Relaxed structures from a DFT study of these cases:
- Ru in place of one Ir atom 0.6 Å below the Si-terminated IrSi(011) surface; axes b < a < c
- Ru in place of one Ir atom 0.8 Å below the Si-terminated IrSi(011) surface; axes b < a < c
- Ru in place of one Ir atom 3.5 Å below the Si-terminated IrSi(011) surface; axes b < a < c

They can include metastable forms, forms that only their symmetry keeps from distorting, and reference structures, such as a clean host or a free molecule. Many lattices were held, and may come from another functional. Learned potentials proposed many of the starting structures, and made any amorphous part.

A slab (31 Ir, 1 Ru and 32 Si atoms), relaxed in rev-vdW-DF2 with the first 20 atoms held:
64
Lattice="9.0045 0 0 -2.1388 8.7468 0 0 0 24.1" pbc="T T F"
Si 1.628 0.965 5.5
Si 7.384 2.563 5.5
Si 5.061 5.339 5.5
Si 1.812 6.936 5.5
Ir 3.87 0.513 6.288
Ir 8.356 0.492 6.288
Ir 2.784 4.865 6.288
Ir 7.303 4.887 6.288
Ir 0.675 2.987 6.55
Ir 5.194 3.008 6.55
Ir -0.377 7.381 6.55
Ir 4.108 7.36 6.55
Si 6.166 0.937 7.338
Si 2.918 2.535 7.338
Si 0.594 5.311 7.338
Si 6.351 6.908 7.338
Si 2.835 0.018 8.418
Si 8.591 1.615 8.418
Si 6.268 4.391 8.418
Si 3.02 5.989 8.418
Ir -0.481 3.934 9.241
Ir 4.004 3.901 9.243
Ir -1.567 8.273 9.244
Ir 2.949 8.307 9.25
Ir 1.878 2.027 9.449
Ir 6.411 2.062 9.462
Ir 0.845 6.434 9.471
Ir 5.313 6.398 9.457
Si 4.132 1.596 10.24
Si 1.806 4.342 10.228
Si -1.433 5.969 10.231
Si 5.235 8.716 10.219
Si 0.741 0.713 11.336
Si 7.399 3.491 11.332
Si 4.169 5.085 11.343
Si 1.834 7.867 11.345
Ir 0.638 3.047 12.078
Ir 5.14 3.022 12.131
Ir -0.428 7.399 12.141
Ir 4.076 7.418 12.106
Ir 3.014 1.164 12.315
Ir 7.539 1.164 12.277
Ir 1.976 5.53 12.297
Ir 6.453 5.529 12.296
Si 5.265 0.694 13.133
Si -0.308 5.057 13.112
Si 6.364 7.852 13.15
Si 2.939 3.484 13.212
Si -0.322 2.446 14.263
Si 5.426 4.129 14.312
Si 3.097 6.803 14.279
Si -0.095 8.523 14.296
Ir 6.405 1.962 14.923
Ir 0.809 6.348 14.901
Ir 1.978 2.068 15.008
Ir 5.414 6.448 14.963
Ir 4.285 0.132 15.211
Ir 8.835 0.198 15.236
Ir 7.701 4.5 15.18
Ru 3.24 4.572 15.298
Si 4.224 2.494 15.813
Si 0.954 4.085 15.786
Si -1.348 6.846 15.807
Si 4.394 8.438 15.799

A slab (31 Ir, 1 Ru and 32 Si atoms), relaxed in rev-vdW-DF2 with the first 20 atoms held:
64
Lattice="9.0045 0 0 -2.1388 8.7468 0 0 0 24.1" pbc="T T F"
Si 1.628 0.965 5.5
Si 7.384 2.563 5.5
Si 5.061 5.339 5.5
Si 1.812 6.936 5.5
Ir 3.87 0.513 6.288
Ir 8.356 0.492 6.288
Ir 2.784 4.865 6.288
Ir 7.303 4.887 6.288
Ir 0.675 2.987 6.55
Ir 5.194 3.008 6.55
Ir -0.377 7.381 6.55
Ir 4.108 7.36 6.55
Si 6.166 0.937 7.338
Si 2.918 2.535 7.338
Si 0.594 5.311 7.338
Si 6.351 6.908 7.338
Si 2.835 0.018 8.418
Si 8.591 1.615 8.418
Si 6.268 4.391 8.418
Si 3.02 5.989 8.418
Ir -0.481 3.935 9.244
Ir 4.003 3.898 9.238
Ir 2.95 8.309 9.244
Ir -1.566 8.273 9.252
Ir 1.877 2.021 9.447
Ir 6.41 2.065 9.457
Ir 0.848 6.435 9.485
Ir 5.311 6.4 9.454
Si 4.131 1.592 10.235
Si 1.802 4.325 10.212
Si -1.434 5.97 10.236
Si 5.237 8.722 10.221
Si 7.398 3.489 11.334
Si 4.16 5.095 11.334
Si 1.831 7.877 11.346
Si 0.745 0.695 11.354
Ir 0.636 3.035 12.085
Ir 5.127 3.028 12.112
Ir 4.075 7.423 12.089
Ir -0.42 7.384 12.186
Ir 3.018 1.161 12.314
Ir 7.537 1.164 12.285
Ir 1.955 5.544 12.258
Ir 6.44 5.529 12.293
Si 5.273 0.703 13.136
Si -0.318 5.044 13.119
Si 2.918 3.483 13.158
Si 6.355 7.847 13.167
Si -0.316 2.433 14.279
Si 5.481 4.119 14.285
Si 3.1 6.806 14.257
Si -0.086 8.516 14.327
Ru 0.819 6.329 14.841
Ir 6.412 1.955 14.967
Ir 1.992 2.075 15.01
Ir 5.422 6.436 14.992
Ir 4.296 0.116 15.201
Ir 7.722 4.485 15.205
Ir 3.269 4.571 15.248
Ir 8.836 0.193 15.254
Si 4.237 2.468 15.809
Si 0.97 4.09 15.799
Si -1.321 6.83 15.766
Si 4.395 8.419 15.81

A slab (31 Ir, 1 Ru and 32 Si atoms), relaxed in rev-vdW-DF2 with the first 20 atoms held:
64
Lattice="9.0045 0 0 -2.1388 8.7468 0 0 0 24.1" pbc="T T F"
Si 1.628 0.965 5.5
Si 7.384 2.563 5.5
Si 5.061 5.339 5.5
Si 1.812 6.936 5.5
Ir 3.87 0.513 6.288
Ir 8.356 0.492 6.288
Ir 2.784 4.865 6.288
Ir 7.303 4.887 6.288
Ir 0.675 2.987 6.55
Ir 5.194 3.008 6.55
Ir -0.377 7.381 6.55
Ir 4.108 7.36 6.55
Si 6.166 0.937 7.338
Si 2.918 2.535 7.338
Si 0.594 5.311 7.338
Si 6.351 6.908 7.338
Si 2.835 0.018 8.418
Si 8.591 1.615 8.418
Si 6.268 4.391 8.418
Si 3.02 5.989 8.418
Ir -0.472 3.933 9.249
Ir 3.999 3.898 9.245
Ir -1.574 8.274 9.247
Ir 2.962 8.307 9.242
Ir 5.308 6.399 9.442
Ir 1.893 2.01 9.511
Ir 6.413 2.076 9.452
Ir 0.839 6.444 9.454
Si 1.793 4.346 10.216
Si -1.441 5.965 10.212
Si 5.231 8.723 10.205
Si 4.156 1.589 10.251
Si 0.7 0.758 11.338
Si 7.377 3.519 11.331
Si 4.129 5.121 11.319
Si 1.767 7.919 11.331
Ir 4.034 7.448 12.038
Ir 0.601 3.082 12.117
Ir 5.1 3.052 12.091
Ir -0.5 7.409 12.063
Ru 2.939 1.186 12.276
Ir 7.502 1.193 12.262
Ir 1.925 5.577 12.261
Ir 6.397 5.551 12.271
Si 5.219 0.734 13.042
Si 2.901 3.494 13.101
Si -0.355 5.114 13.128
Si 6.301 7.857 13.118
Si 3.046 6.865 14.227
Si -0.177 8.539 14.214
Si -0.413 2.501 14.27
Si 5.424 4.189 14.259
Ir 6.322 2.013 14.893
Ir 1.906 2.124 14.906
Ir 0.767 6.385 14.932
Ir 5.347 6.493 14.972
Ir 4.192 0.186 15.082
Ir 8.767 0.238 15.177
Ir 3.199 4.611 15.173
Ir 7.652 4.55 15.205
Si 4.152 2.521 15.758
Si 0.906 4.113 15.781
Si -1.404 6.909 15.782
Si 4.307 8.497 15.756
